Relaxed structures: amorphous SiO2/HfO2 with an oxide layer of 75% Sm and 25% Dy

Each slab has the added oxide between SiO2 below and HfO2 above. Learned potentials melted, quenched and relaxed it. DFT then relaxed only its middle, for up to 12 steps.

A slab (Dy2Hf24O108Si24Sm6), relaxed in r2SCAN:
164
Lattice="10.5 0 0 0 10.5 0 0 0 30" pbc="T T F"
O 7.487 4.775 5.493
O 4.785 4.361 5.602
O 6.222 2.207 5.765
O 9.976 4.324 5.927
O 2.153 3.563 5.962
O 9.567 6.902 5.958
Si 6.265 3.812 6.051
O 1.538 8.068 6.178
O 0.274 1.742 6.252
Si 8.825 5.439 6.256
O 9.984 9.557 6.347
O 6.051 10.086 6.325
O 8.296 1.01 6.419
Si 0.625 3.317 6.497
Si 3.409 4.463 6.485
O 2.889 5.972 6.507
O 4.306 8.141 6.582
Si 6.728 1.001 6.749
Si 10.488 8.053 6.696
Si 9.77 0.587 6.84
Si 2.859 7.511 6.947
Si 5.507 8.925 7.328
O 6.395 3.799 7.672
O 8.242 5.737 7.742
O 6.797 7.999 7.766
O 3.838 4.085 8.019
O 0.604 3.731 8.051
O 0.049 7.833 8.348
O 9.853 0.628 8.447
O 6.477 1.127 8.377
O 2.609 7.785 8.531
Si 7.15 6.618 8.56
O 4.895 9.647 8.647
Si 5.287 4.387 8.681
O 5.663 5.964 8.748
Si 1.244 8.052 9.397
Si 5.727 0.234 9.549
Si 0.879 3.444 9.601
Si 0.207 0.492 9.829
O 1.123 1.873 9.879
O 7.961 6.946 9.91
O 1.151 9.617 9.88
O 5.085 3.973 10.202
O 10.177 4.369 10.292
O 4.795 1.359 10.361
O 2.028 4.387 10.373
O 1.031 6.914 10.59
O 6.329 10.046 10.882
Si 0.824 5.341 10.994
O 9.747 0.539 11.084
Si 5.269 2.726 11.15
Si 7.894 6.999 11.508
O 6.837 2.864 11.588
O 6.289 6.849 11.795
O 8.577 5.679 12.185
O 8.506 8.271 12.22
O 4.432 2.597 12.521
O 0.549 5.063 12.597
Sm 5.06 0.091 12.674
Sm 8.949 10.259 12.87
Si 7.297 2.763 13.151
Si 9.524 4.857 13.174
O 8.842 3.359 13.324
Si 5.792 7.02 13.293
O 4.35 6.288 13.444
O 3.089 9.352 13.447
O 7.121 1.173 13.46
O 5.746 8.609 13.812
O 0.402 10.182 14.014
Dy 4.197 4.106 14.13
O 6.373 3.682 14.156
Si 1.994 10.25 14.246
O 2.635 1.245 14.362
O 6.913 6.538 14.383
O 9.611 5.398 14.749
O 1.379 6.934 14.744
Sm 3.408 7.643 15.11
O 9.351 7.963 15.221
Si 10.422 6.739 15.371
Hf 7.202 8.309 15.523
O 7.981 10.07 15.756
O 4.737 5.524 15.873
O 2.121 9.752 15.869
O 3.182 3.3 16.049
Sm 7.218 4.888 15.988
O 0.542 1.548 16.335
Hf 2.595 1.408 16.41
Sm 10.155 9.88 16.421
O 5.288 8.645 16.463
O 4.45 0.696 16.676
O 0.177 6.654 16.982
O 8.637 3.343 17.096
O 5.869 3.446 17.127
O 7.433 7.02 17.071
Hf 4.138 4.43 17.408
Si 4.891 9.866 17.435
Hf 10.287 2.619 17.792
Dy 7.084 1.94 18.003
O 2.929 6.08 17.965
O 9.088 0.902 18.262
O 1.178 4.13 18.277
O 6.116 10.414 18.385
O 3.793 9.229 18.505
O 2.106 1.236 18.559
O 0.348 9.487 18.641
O 5.565 5.701 18.7
Hf 0.872 6.125 18.74
O 9.168 5.739 18.927
Hf 7.471 6.956 19.067
Hf 3.925 7.133 19.343
O 4.068 3.464 19.396
O 8.444 8.547 19.551
Hf 2.023 9.958 19.634
O 2.036 7.731 19.74
O 7.237 3.266 19.788
O 10.129 2.754 19.865
O 5.751 8.007 19.871
Hf 9.324 10.259 19.924
Sm 1.933 3.126 20.302
Hf 9.041 4.34 20.347
Hf 5.609 4.404 20.276
Hf 5.707 9.925 20.336
O 3.932 0.251 20.736
O 7.436 0.4 20.724
O 0.478 5.274 20.671
O 0.586 0.362 20.801
O 7.351 5.667 20.776
O 4.037 5.791 20.814
O 2.199 4.356 22.413
O 5.701 4.353 22.412
O 9.196 4.355 22.411
O 2.203 9.606 22.418
O 5.697 9.604 22.411
O 9.198 9.604 22.414
O 2.199 1.634 22.61
O 5.697 1.632 22.61
O 9.198 1.631 22.608
O 2.199 6.884 22.608
O 5.699 6.881 22.606
O 9.199 6.883 22.608
Hf 0.448 0.521 22.898
Hf 3.947 0.519 22.899
Hf 7.446 0.519 22.896
Hf 0.448 5.771 22.895
Hf 3.949 5.769 22.894
Hf 7.448 5.769 22.895
Hf 2.198 3.107 23.998
Hf 5.698 3.107 23.999
Hf 9.197 3.107 23.996
Hf 2.2 8.355 24
Hf 5.699 8.356 23.996
Hf 9.199 8.356 23.999
O 0.448 1.962 24.423
O 3.946 1.96 24.425
O 7.448 1.961 24.421
O 0.445 4.403 24.369
O 3.949 4.402 24.37
O 7.448 4.403 24.372
O 0.45 7.21 24.422
O 3.95 7.208 24.421
O 7.449 7.21 24.42
O 0.448 9.652 24.374
O 3.952 9.651 24.376
O 7.446 9.653 24.37

A slab (Dy2Hf24O108Si24Sm6), relaxed in r2SCAN:
164
Lattice="10.5 0 0 0 10.5 0 0 0 29" pbc="T T F"
O 8.751 1.072 5.121
O 0.899 1.515 5.237
O 9.747 3.645 5.328
O 7.981 8.925 5.398
O 6.188 0.344 5.598
O 9.071 6.394 5.605
O 3.649 1.097 5.652
Si 9.928 2.061 5.708
Si 7.746 10.481 5.838
O 7.373 4.471 5.977
Si 8.949 4.845 6.11
Si 2.13 1.106 6.236
Si 8.864 7.868 6.28
O 10.311 8.581 6.359
Si 5.07 1.144 6.451
O 5.533 2.681 6.617
O 1.906 10.106 6.813
Si 6.373 3.944 7.128
O 9.815 1.931 7.337
O 8.029 0.079 7.444
O 2.064 2.247 7.369
O 5.334 5.141 7.468
Si 0.784 9.171 7.496
O 9.45 4.824 7.667
O 8.181 7.773 7.765
O 4.922 0.519 7.951
O 1.421 7.861 8.181
Si 9.256 0.728 8.276
O 7.304 3.575 8.421
O 10.433 10.126 8.508
O 3.167 4.187 8.618
Si 4.35 5.271 8.737
Si 2.384 2.801 8.833
O 3.718 6.763 8.816
Si 8.486 4.553 8.947
Si 7.847 7.493 9.315
Si 2.242 7.204 9.412
Si 4.596 0.788 9.502
O 7.776 5.889 9.486
O 6.445 8.243 9.513
O 3.258 1.684 9.638
O 8.761 1.282 9.68
O 1.19 3.238 9.831
O 9.276 3.834 10.129
O 1.574 5.876 10.084
O 4.389 9.829 10.109
O 5.008 4.908 10.212
O 5.772 1.511 10.366
O 8.872 7.981 10.471
O 2.173 8.369 10.524
Si 5.464 8.765 10.667
Si 9.154 2.369 10.809
Si 1.433 4.483 10.921
O 4.632 7.501 11.188
O 2.895 3.968 11.562
O 7.802 2.585 11.745
Si 4.435 4.476 11.674
O 10.191 1.75 11.836
Si 6.264 2.05 11.806
O 6.274 9.443 11.875
Si 9.184 8.056 12.069
Si 1.73 8.556 12.067
O 0.48 4.534 12.173
O 5.284 3.24 12.279
O 0.315 7.755 12.293
O 1.565 10.047 12.569
Si 4.287 7.208 12.731
O 9.011 9.51 12.704
O 4.478 5.593 12.855
O 2.767 7.682 13.01
O 6.445 1.042 13.057
Sm 1.728 1.678 13.094
O 8.592 6.963 13.136
Si 5.774 9.916 13.397
Dy 8.78 1 13.516
O 5.375 7.987 13.61
O 4.273 10.348 13.709
Sm 9.657 4.866 13.982
O 10.332 2.588 14.374
Sm 10.256 8.308 14.717
O 6.809 9.746 14.694
O 7.357 4.836 14.777
O 2.046 1.05 15.133
Sm 6.75 7.079 15.179
O 9.62 10.441 15.239
O 0.048 6.111 15.511
O 7.893 1.781 15.652
Sm 3.373 9.684 15.725
Hf 6.651 3.299 15.79
O 1.594 8.462 15.808
Dy 0.325 1.574 16.228
O 4.844 2.782 16.23
O 4.901 7.849 16.203
O 8.463 8.165 16.197
Hf 7.851 10.214 16.374
Sm 1.369 6.865 17.36
O 7.205 3.786 17.594
O 3.427 0.421 17.709
O 9.379 0.442 17.745
O 3.443 5.821 17.805
O 6.674 6.34 17.802
O 6.847 9.06 17.812
O 6.614 1.055 17.863
O 10.146 3.044 17.874
Hf 4.456 2.13 18.09
Hf 4.781 7.371 18.117
O 3.002 8.351 18.115
Hf 8.307 2.232 18.345
O 10.209 8.135 18.324
Hf 8.294 7.653 18.394
O 2.788 3.066 18.499
O 5.175 3.626 19.345
Hf 3.353 4.718 19.432
Hf 6.78 4.944 19.402
Hf 3.228 9.874 19.434
Hf 10.1 10.024 19.522
Hf 6.551 10.207 19.505
O 1.298 5.141 19.559
O 5.005 8.842 19.616
Hf 0.097 3.517 19.786
O 8.511 3.644 19.797
O 8.293 9.032 19.849
O 4.805 0.928 19.906
O 0.826 1.568 19.928
O 4.955 6.125 19.922
O 8.215 6.324 19.919
O 1.382 9.401 19.884
O 8.265 1.041 19.99
O 3.073 5.074 21.598
O 6.574 5.075 21.595
O 10.081 5.081 21.6
O 3.075 10.326 21.593
O 6.579 10.324 21.593
O 10.074 10.331 21.595
O 3.076 2.352 21.79
O 6.578 2.351 21.789
O 10.076 2.359 21.786
O 3.076 7.601 21.792
O 6.578 7.601 21.79
O 10.078 7.607 21.789
Hf 1.324 1.24 22.075
Hf 4.826 1.238 22.077
Hf 8.328 1.239 22.079
Hf 1.326 6.488 22.084
Hf 4.826 6.488 22.081
Hf 8.328 6.49 22.079
Hf 3.076 3.823 23.181
Hf 6.577 3.823 23.179
Hf 10.077 3.825 23.181
Hf 3.077 9.074 23.177
Hf 6.578 9.074 23.178
Hf 10.078 9.077 23.179
O 1.325 10.369 23.548
O 4.826 10.367 23.55
O 1.325 2.675 23.605
O 4.827 2.675 23.603
O 8.329 2.675 23.607
O 1.327 5.118 23.56
O 4.825 5.116 23.553
O 8.324 5.117 23.551
O 1.327 7.928 23.608
O 4.827 7.926 23.604
O 8.328 7.926 23.606
O 8.325 10.367 23.554

A slab (Dy2Hf24O108Si24Sm6), relaxed in r2SCAN:
164
Lattice="10.5 0 0 0 10.5 0 0 0 30" pbc="T T F"
O 8.5 3.417 5.237
O 6.526 1.433 5.756
Si 7.221 2.867 6.157
O 3.839 0.305 6.325
O 5.876 3.805 6.37
Si 9.366 3.855 6.627
Si 5.399 0.698 6.722
O 0.466 3.497 6.847
O 9.153 5.465 6.779
O 6.089 9.77 6.99
O 1.533 9.385 7.177
Si 2.679 0.043 7.473
O 8.234 2.994 7.509
O 3.312 3.668 7.47
O 7.688 7.738 7.567
O 1.906 1.447 7.705
Si 4.943 3.433 7.681
Si 1.785 3.06 7.772
O 5.182 1.82 7.912
Si 8.811 6.591 7.9
O 10.291 7.312 8.092
Si 6.584 8.789 8.157
Si 1.046 8.331 8.355
O 2.461 7.602 8.799
O 5.242 8.067 8.78
O 3.459 9.999 8.819
O 5.672 4.279 8.86
O 8.081 5.749 9.098
O 7.314 9.8 9.206
O 1.367 3.552 9.268
Si 3.756 8.474 9.351
O 0.505 9.265 9.569
Si 6.848 4.906 9.773
O 6.034 5.976 10.712
Si 1.286 3.896 10.835
O 7.619 3.881 10.786
Si 7.532 9.816 10.822
O 3.909 8.255 10.97
O 9.068 10.169 11.04
Si 10.486 9.415 11.101
O 10.232 4.256 11.214
O 2.235 5.083 11.298
O 7.174 8.323 11.369
O 1.78 2.452 11.459
O 3.36 0.159 11.674
O 6.674 0.377 11.685
Si 8.749 4.498 11.803
Si 6.88 6.826 11.823
O 8.282 6.054 12.047
O 10.472 8.081 11.961
O 0.871 10.485 12
Si 2.081 1.035 12.125
Si 3.786 9.223 12.316
Dy 3.442 6.089 12.698
O 5.775 6.785 13.046
O 2.779 8.335 13.245
O 5.131 9.462 13.172
Si 6.173 0.266 13.252
O 8.695 3.882 13.302
O 2.441 1.412 13.689
O 3.01 4.202 13.842
O 5.371 1.462 13.876
O 0.534 3.029 13.944
Sm 0.467 8.552 14.056
Si 2.12 2.949 14.219
O 7.447 10.433 14.227
Si 9.808 3.957 14.48
O 10.11 0.081 14.573
Si 5.728 6.699 14.731
O 10.452 5.429 14.791
O 4.154 6.267 14.858
O 7.034 5.829 15.101
Si 8.679 10.099 15.225
O 8.846 8.483 15.297
O 5.76 8.025 15.642
Sm 4.162 1.145 15.758
O 2.312 2.691 15.821
O 9.254 3.215 15.788
O 1.078 7.466 15.941
Sm 0.345 1.438 16.265
O 5.174 2.958 16.309
Si 0.31 6.073 16.311
Sm 7.101 3.918 16.426
Sm 3.644 4.589 16.363
O 8.764 0.267 16.721
Dy 7.561 7.506 16.809
Sm 3.582 8.371 16.762
O 2.127 10.402 16.784
O 1.499 5.213 17.032
O 9.297 5.984 17.022
O 5.101 10.109 17.011
O 5.58 5.532 17.135
O 0.186 1.393 18.513
O 3.572 6.706 18.544
O 7.373 9.124 18.582
O 7.111 1.263 18.736
O 3.695 1.353 18.667
O 7.286 4.048 18.726
O 3.652 4.175 18.779
O 3.558 9.277 18.836
O 0.157 9.402 18.814
Hf 8.892 0.125 18.909
O 0.147 4.121 18.936
O 7.274 6.557 18.852
O 0.24 6.651 18.933
Hf 1.923 0.129 18.953
Hf 5.394 0.16 18.958
Hf 5.443 5.431 19.112
Hf 1.867 5.413 19.168
Hf 9.045 5.456 19.223
Hf 0.171 2.705 20.314
Hf 3.675 2.726 20.266
Hf 7.166 2.692 20.29
Hf 7.223 8.035 20.329
Hf 0.201 8.084 20.345
O 1.906 1.606 20.422
O 8.952 1.594 20.396
Hf 3.641 7.976 20.354
O 5.393 1.636 20.516
O 5.392 6.909 20.486
O 1.989 6.856 20.637
O 5.467 4.13 20.72
O 8.96 6.901 20.657
O 1.922 9.42 20.746
O 5.501 9.421 20.653
O 8.872 9.442 20.712
O 1.955 4.123 20.776
O 8.884 4.127 20.8
O 0.184 3.018 22.43
O 3.682 3.01 22.432
O 7.178 3.014 22.434
O 0.183 8.267 22.431
O 3.683 8.262 22.423
O 7.183 8.266 22.427
O 0.184 0.294 22.617
O 3.684 0.289 22.625
O 7.185 0.293 22.62
O 0.182 5.545 22.628
O 3.683 5.536 22.619
O 7.184 5.541 22.622
Hf 1.93 4.426 22.914
Hf 5.433 4.421 22.913
Hf 8.934 4.428 22.915
Hf 1.933 9.676 22.909
Hf 5.435 9.675 22.909
Hf 8.934 9.677 22.91
Hf 0.185 1.761 24.012
Hf 3.684 1.759 24.016
Hf 7.184 1.759 24.015
Hf 0.184 7.015 24.016
Hf 3.684 7.009 24.007
Hf 7.184 7.012 24.01
O 1.932 0.611 24.438
O 5.436 0.612 24.437
O 8.935 0.611 24.438
O 1.93 3.053 24.388
O 5.429 3.054 24.392
O 8.935 3.053 24.385
O 1.935 5.864 24.439
O 5.433 5.863 24.433
O 8.931 5.864 24.444
O 1.936 8.305 24.382
O 5.433 8.304 24.381
O 8.933 8.306 24.383

A slab (Dy2Hf24O108Si24Sm6), relaxed in r2SCAN:
164
Lattice="10.5 0 0 0 10.5 0 0 0 29" pbc="T T F"
O 1.021 2.878 5.176
O 8.848 3.365 5.156
O 9.662 0.844 5.306
O 3.728 3.622 5.341
O 8.934 8.699 5.303
O 1.872 5.429 5.362
O 8.555 5.945 5.385
O 5.6 1.878 5.644
O 6.349 4.383 5.637
Si 10.038 2.383 5.696
Si 2.183 3.877 5.771
Si 7.954 4.515 5.902
O 3.03 7.819 5.99
Si 8.817 10.15 6.038
Si 5.149 3.364 6.089
Si 9.135 7.288 6.104
O 4.617 9.996 6.158
O 7.244 10.468 6.155
Si 1.817 6.752 6.318
O 0.26 7.228 6.282
Si 5.798 0.552 6.534
Si 4.233 8.568 6.825
O 5.679 7.827 7.02
O 10.024 2.492 7.323
O 2.139 3.711 7.392
O 8.171 4.303 7.517
O 8.223 7.359 7.463
O 9.385 9.998 7.539
O 4.959 3.397 7.717
O 2.187 6.271 7.829
O 5.723 0.973 8.116
Si 6.803 7.678 8.189
Si 9.48 3.697 8.265
O 3.749 8.803 8.339
O 1.15 9.013 8.336
O 0.044 4.913 8.368
Si 1.66 4.864 8.424
Si 10.202 9.527 8.82
Si 5.411 2.358 8.862
O 6.364 6.394 9.129
O 6.895 8.889 9.252
Si 2.48 9.06 9.313
O 6.758 2.912 9.579
O 9.372 3.072 9.71
O 10.384 0.307 9.815
O 9.372 8.543 9.808
O 2.376 0.086 10.027
O 4.274 2.132 9.975
O 2.079 4.568 9.963
O 4.496 4.988 10.462
Si 5.819 5.881 10.545
Si 7.968 9.087 10.478
O 2.57 8.076 10.552
Si 1.05 0.552 10.895
Si 7.041 3.273 11.124
Si 9.859 3.143 11.239
Si 3.079 4.716 11.232
O 7.01 4.931 11.24
O 7.798 10.469 11.19
O 0.586 2.064 11.498
Si 4.349 2.049 11.604
O 5.409 7.085 11.575
O 10.255 4.584 11.733
O 7.827 7.914 11.685
O 5.876 2.542 11.95
O 8.379 2.74 11.903
O 3.33 3.271 12.093
O 3.901 0.71 12.258
O 1.19 10.34 12.347
Sm 3.437 9.053 12.351
O 2.721 5.555 12.547
Si 6.461 7.746 12.645
Sm 9.155 6.145 12.731
O 5.842 9.107 13.143
Sm 7.315 0.574 13.34
O 6.997 6.656 13.688
Hf 0.732 1.252 13.875
O 2.454 8.21 14.085
O 9.389 1.031 14.156
O 5.664 1.548 14.199
Hf 3.055 4.263 14.205
O 1.152 3.258 14.256
O 4.987 4.523 14.447
O 8.625 4.721 14.398
O 0.102 6.691 14.364
Si 1.524 7.271 14.928
Hf 6.768 5.08 15.084
O 2.242 5.791 15.347
O 1.586 0.517 15.425
Sm 10.491 4.654 15.617
O 3.196 3.113 16.006
Sm 5.31 1.894 16.146
O 6.729 0.015 16.427
O 7.001 3.439 16.372
O 1.283 7.9 16.422
O 6.803 6.35 16.548
Sm 2.103 9.954 17.215
O 1.267 4.606 17.653
O 9.045 4.856 17.741
Dy 2.454 6.539 17.751
O 3.619 1.244 17.93
Hf 2.726 3.203 17.927
O 3.659 8.386 17.871
O 8.967 1.346 17.952
O 3.943 4.842 17.985
O 8.472 8.363 18.133
Hf 7.54 10.292 18.089
Hf 7.845 3.129 18.158
Hf 7.634 6.424 18.297
O 6.394 1.772 18.61
O 0.59 9.987 18.912
O 1.137 2.5 19.122
O 6.767 4.563 19.072
O 0.812 6.943 19.153
O 5.979 6.907 19.322
O 5.947 9.881 19.291
Dy 10.451 4.843 19.477
Hf 4.74 1.139 19.596
Hf 10.183 1.251 19.586
Hf 4.606 8.389 19.576
Hf 9.973 8.355 19.568
Hf 4.941 5.054 19.658
O 3.918 3.099 19.94
O 8.992 3.03 20.001
O 3.55 6.573 20.076
O 8.871 6.557 20.055
O 8.819 10.136 20.114
O 3.523 10.084 20.151
O 4.8 1.335 21.736
O 10.047 1.332 21.716
O 4.798 4.834 21.735
O 10.047 4.827 21.72
O 4.8 8.329 21.735
O 10.048 8.333 21.718
O 2.272 1.331 21.923
O 7.519 1.328 21.92
O 2.273 4.828 21.926
O 7.518 4.83 21.913
O 2.274 8.333 21.925
O 7.519 8.328 21.91
Hf 3.39 3.079 22.221
Hf 8.636 3.08 22.198
Hf 3.391 6.581 22.219
Hf 8.638 6.579 22.198
Hf 3.388 10.082 22.218
Hf 8.636 10.079 22.197
Hf 0.795 1.329 23.306
Hf 6.055 1.327 23.317
Hf 0.799 4.826 23.308
Hf 6.055 4.829 23.315
Hf 0.799 8.33 23.306
Hf 6.056 8.326 23.313
O 1.947 3.077 23.742
O 4.761 3.083 23.695
O 7.203 3.08 23.731
O 10.005 3.079 23.673
O 1.946 6.579 23.735
O 4.759 6.581 23.695
O 7.204 6.579 23.729
O 10.006 6.58 23.672
O 1.944 10.08 23.739
O 4.759 10.082 23.69
O 7.203 10.073 23.731
O 10.003 10.085 23.672

A slab (Dy2Hf24O108Si24Sm6), relaxed in r2SCAN:
164
Lattice="10.5 0 0 0 10.5 0 0 0 30" pbc="T T F"
O 0.058 4.29 5.426
O 0.013 8.662 5.418
O 9.067 2.102 5.535
O 8.322 10.027 5.497
O 1.52 6.485 5.669
O 8.272 7.332 5.692
O 6.614 1.457 5.816
O 2.605 4.09 5.791
O 2.578 8.879 5.758
O 8.034 4.657 5.888
Si 9.26 3.594 6.095
Si 1.286 8.006 6.146
Si 9.034 8.709 6.068
Si 8.101 0.973 6.171
Si 1.323 4.971 6.166
O 4.821 10.1 6.181
O 4.25 2.17 6.275
O 4.728 7.453 6.312
O 4.949 4.838 6.614
Si 3.943 8.838 6.608
Si 5.319 1.043 6.671
Si 3.852 3.66 6.704
Si 8.076 6.075 6.695
Si 5.199 6.271 7.318
O 6.773 6.34 7.579
O 9.481 3.463 7.712
O 9.126 8.83 7.692
O 8.233 0.871 7.794
O 1.112 4.947 7.794
O 9.29 6.03 7.777
O 1.049 8.034 7.759
O 3.565 8.89 8.187
O 5.707 0.946 8.261
O 3.523 3.583 8.264
Si 10.117 4.784 8.416
Si 10.39 8.672 8.695
O 4.507 6.543 8.765
Si 7.152 0.854 9.013
O 1.491 1.993 9.04
O 0.324 10.095 9.294
Si 3.792 7.836 9.404
Si 2.677 3.043 9.541
O 7.163 2.196 9.931
O 10.024 7.614 9.887
Si 0.673 0.985 10.04
O 9.802 4.888 10.001
O 7.605 10.159 9.999
O 2.094 4.401 10.233
O 2.56 7.167 10.215
O 4.764 8.683 10.373
O 9.936 1.819 10.568
O 3.505 2.197 10.694
Si 9.876 6.349 10.881
Si 2.236 5.79 11.081
Sm 8.441 3.083 11.34
O 1.57 0.577 11.364
Si 7.881 10.283 11.596
O 0.753 6.129 11.708
O 8.569 6.243 11.803
Si 2.988 1.204 11.912
Si 4.953 9.176 11.89
O 8.947 9.178 12.111
O 3.298 5.539 12.225
O 6.478 9.687 12.194
O 3.968 10.409 12.183
O 8.223 1.105 12.465
O 5.103 7.836 12.775
Dy 7.412 7.651 13.009
O 2.792 1.954 13.309
Dy 9.819 10.382 13.827
Sm 4.202 6.196 14.007
O 6.621 5.9 14.326
O 7.84 3.458 14.594
O 8.303 8.873 14.675
O 0.837 9.338 14.794
O 10.478 1.768 14.871
O 2.961 7.811 15.024
Si 7.204 4.768 15.324
Sm 2.303 2.381 15.367
O 3.408 4.508 15.386
O 5.73 8.865 15.351
Si 1.466 8.167 15.657
Hf 9.406 3.042 15.944
Si 7.254 8.971 15.899
O 0.387 6.991 15.974
O 8.584 5.13 16.211
O 3.486 0.454 16.453
O 6.094 4.452 16.519
Hf 4.079 8.978 16.486
O 0.646 3.699 16.737
O 7.467 10.317 16.736
O 7.537 7.664 16.895
O 4.694 6.949 17.121
O 2.088 8.616 17.124
Hf 4.118 4.947 17.162
Hf 9.438 6.715 17.291
O 8.598 2.383 17.547
O 3.099 3.263 17.757
O 5.275 9.283 18.24
O 9.92 8.316 18.426
Sm 3.479 1.175 18.526
O 5.764 1.761 18.532
Hf 6.248 7.11 18.526
Hf 6.88 0.114 18.606
Sm 7.051 3.601 18.604
Hf 1.264 3.939 18.631
O 2.671 5.675 18.62
O 0.038 5.695 18.685
O 7.928 5.943 18.903
O 1.24 1.87 19.032
O 5.234 4.995 19.004
Sm 1.566 7.856 19.208
O 8.734 0.274 19.345
O 3.032 9.653 19.514
O 7.295 8.571 19.586
O 9.973 3.58 19.933
Hf 10.088 1.496 20.112
O 4.939 7.227 20.105
Hf 9.218 8.933 20.251
Hf 3.755 5.497 20.394
Hf 9.267 5.455 20.43
Hf 4.688 9.162 20.483
O 5.984 0.158 20.648
O 2.4 3.978 20.742
O 0.395 10.161 20.734
O 10.29 7.265 20.811
O 7.337 4.053 20.879
O 2.506 6.865 21.142
O 8.462 1.293 21.792
O 0.454 1.853 21.994
O 3.415 9.621 22.034
O 0.061 5.055 22.125
O 8.331 6.166 22.186
O 8.503 8.997 22.242
O 4.914 5.38 22.303
O 5.818 8.755 22.384
Hf 1.421 3.549 22.548
Hf 1.707 0.204 22.584
Hf 6.406 3.862 22.569
Hf 6.848 0.1 22.651
O 5.711 1.94 22.724
Hf 1.313 6.811 22.806
O 0.855 8.78 22.92
O 2.734 2.1 23.075
Hf 6.985 7.284 23.331
Hf 9.405 1.785 23.494
O 8.039 3.28 23.616
O 2.349 5.006 23.555
Hf 9.194 5.093 23.711
Hf 4.193 8.92 23.787
O 6.916 5.356 24.018
O 2.897 7.334 24.013
Hf 9.578 9.064 23.953
O 0.226 0.336 24.105
O 0.001 3.473 24.137
Hf 4.204 5.593 24.118
O 8.228 0.242 24.16
Hf 4.32 1.69 24.157
O 10.277 6.753 24.197
O 5.512 0.001 24.277
O 2.998 10.482 24.317
O 4.651 3.641 24.632
O 5.282 7.306 24.55
O 8.044 8.042 24.724

A slab (Dy2Hf24O108Si24Sm6), relaxed in r2SCAN:
164
Lattice="10.5 0 0 0 10.5 0 0 0 29" pbc="T T F"
O 4.976 3.59 5.127
O 7.311 4.863 5.178
O 5.118 6.359 5.187
O 6.064 8.851 5.239
O 5.819 0.955 5.328
O 8.697 2.614 5.433
O 8.28 0.032 5.459
O 0.345 1.408 5.505
O 3.318 1.573 5.605
Si 5.746 4.946 5.643
O 3.46 8.271 5.842
Si 4.845 2.131 5.879
O 9.864 5.05 5.936
Si 5.002 7.804 5.917
Si 6.719 10.214 5.864
Si 9.296 1.217 6.009
Si 8.514 4.124 5.99
Si 1.825 1.175 6.183
O 1.703 10.051 6.188
O 1.164 7.209 6.394
Si 2.095 8.552 6.669
Si 0.31 5.913 6.968
O 5.679 4.941 7.276
O 5.481 2.404 7.389
O 1.847 2.175 7.471
O 7.958 3.794 7.487
O 5.318 7.782 7.517
O 6.62 9.999 7.501
O 9.252 0.925 7.638
O 1.253 4.799 7.7
Si 6.4 3.652 7.96
O 9.771 6.56 7.993
O 2.117 8.838 8.267
Si 1.799 3.466 8.449
Si 5.643 9.071 8.45
O 8.858 8.914 8.667
O 4.357 10.012 8.768
Si 9.085 0.007 8.98
O 3.219 3.904 9.179
Si 9.316 7.473 9.204
Si 2.858 9.833 9.373
O 6.609 3.199 9.526
O 7.866 0.742 9.739
O 0.886 2.972 9.709
O 5.905 8.357 9.844
O 2.428 0.848 9.912
O 8.068 6.766 9.91
O 10.467 10.375 9.905
O 10.497 7.741 10.276
Si 7.305 2.072 10.53
O 2.322 9.013 10.685
Si 1.593 1.971 10.778
Si 3.277 4.337 10.772
Si 6.978 7.617 10.78
Si 0.653 9.153 10.819
O 2.428 5.604 11.166
O 8.639 2.702 11.256
O 2.803 2.875 11.533
O 4.771 4.407 11.472
O 7.658 8.819 11.553
O 6.25 1.575 11.658
O 6.437 6.446 11.737
O 0.584 1.725 12.016
O 0.426 9.181 12.362
Si 9.463 1.937 12.459
Si 5.534 5.43 12.609
O 8.772 0.588 12.879
Sm 2.424 6.965 12.938
Sm 4.725 2.48 13.026
Sm 9.179 7.904 13.039
O 4.435 6.203 13.435
Dy 6.884 10.237 13.417
O 6.324 4.275 13.479
O 0.369 6.608 13.568
O 9.596 2.999 13.713
O 4.792 0.286 13.862
O 7.225 8.283 14.179
O 2.299 9.238 14.377
O 1.958 5.116 14.646
Sm 1.226 3.067 14.707
O 3.237 2.107 14.752
O 9.862 9.206 14.797
Dy 8.126 4.245 14.889
O 8.818 6.288 15.065
Si 0.895 9.37 15.244
Hf 3.432 0.196 15.266
Hf 0.334 6.127 15.502
O 7.229 0.13 15.582
O 1.183 0.383 15.879
O 1.06 7.974 16.146
Sm 8.097 8.508 16.12
O 10.381 4.226 16.189
O 7.004 3.526 16.557
O 4.191 10.316 17.147
Sm 6.214 1.016 17.299
O 1.988 2.487 17.587
O 4.403 5.797 17.631
O 9.629 6.659 17.639
O 4.787 2.79 17.751
O 1.62 5.94 17.814
O 9.791 9.615 17.783
O 9.941 2.431 17.913
Hf 5.874 4.512 17.939
O 6.895 6.558 18.033
O 1.874 9.575 17.981
Hf 0.806 0.795 18.062
Hf 0.814 4.066 18.067
O 6.867 9.238 18.058
Hf 0.854 7.846 18.243
Si 6.436 7.891 18.855
O 7.628 1.038 19.097
O 7.588 4.327 19.184
Hf 3.315 5.918 19.235
Hf 3.509 9.74 19.155
Hf 3.535 2.509 19.269
Hf 8.682 6.147 19.299
Hf 8.7 2.666 19.404
Hf 8.645 9.756 19.395
O 2.285 0.889 19.523
O 2.309 4.168 19.525
O 2.507 7.784 19.474
O 5.005 8.004 19.575
O 4.822 0.823 19.706
O 10.082 4.455 19.692
O 10.096 0.785 19.822
O 4.884 4.403 19.799
O 10.115 7.892 19.843
O 7.628 7.888 19.966
O 3.743 2.625 21.432
O 8.994 2.621 21.431
O 3.746 6.118 21.427
O 8.993 6.123 21.427
O 3.743 9.634 21.424
O 8.992 9.633 21.423
O 1.019 2.623 21.63
O 6.269 2.62 21.621
O 1.016 6.12 21.624
O 6.267 6.116 21.628
O 1.016 9.625 21.62
O 6.266 9.62 21.624
Hf 5.15 0.871 21.913
Hf 10.4 0.873 21.915
Hf 5.151 4.367 21.918
Hf 10.402 4.37 21.919
Hf 5.156 7.869 21.914
Hf 10.403 7.873 21.911
Hf 2.487 2.622 23.018
Hf 7.734 2.618 23.013
Hf 2.488 6.12 23.009
Hf 7.739 6.117 23.012
Hf 2.487 9.625 23.008
Hf 7.739 9.622 23.009
O 1.334 0.87 23.442
O 3.776 0.873 23.386
O 6.583 0.871 23.439
O 9.025 0.87 23.388
O 1.338 4.374 23.444
O 3.778 4.372 23.39
O 6.586 4.366 23.443
O 9.026 4.372 23.387
O 1.341 7.873 23.433
O 3.78 7.874 23.38
O 6.591 7.868 23.439
O 9.03 7.874 23.38
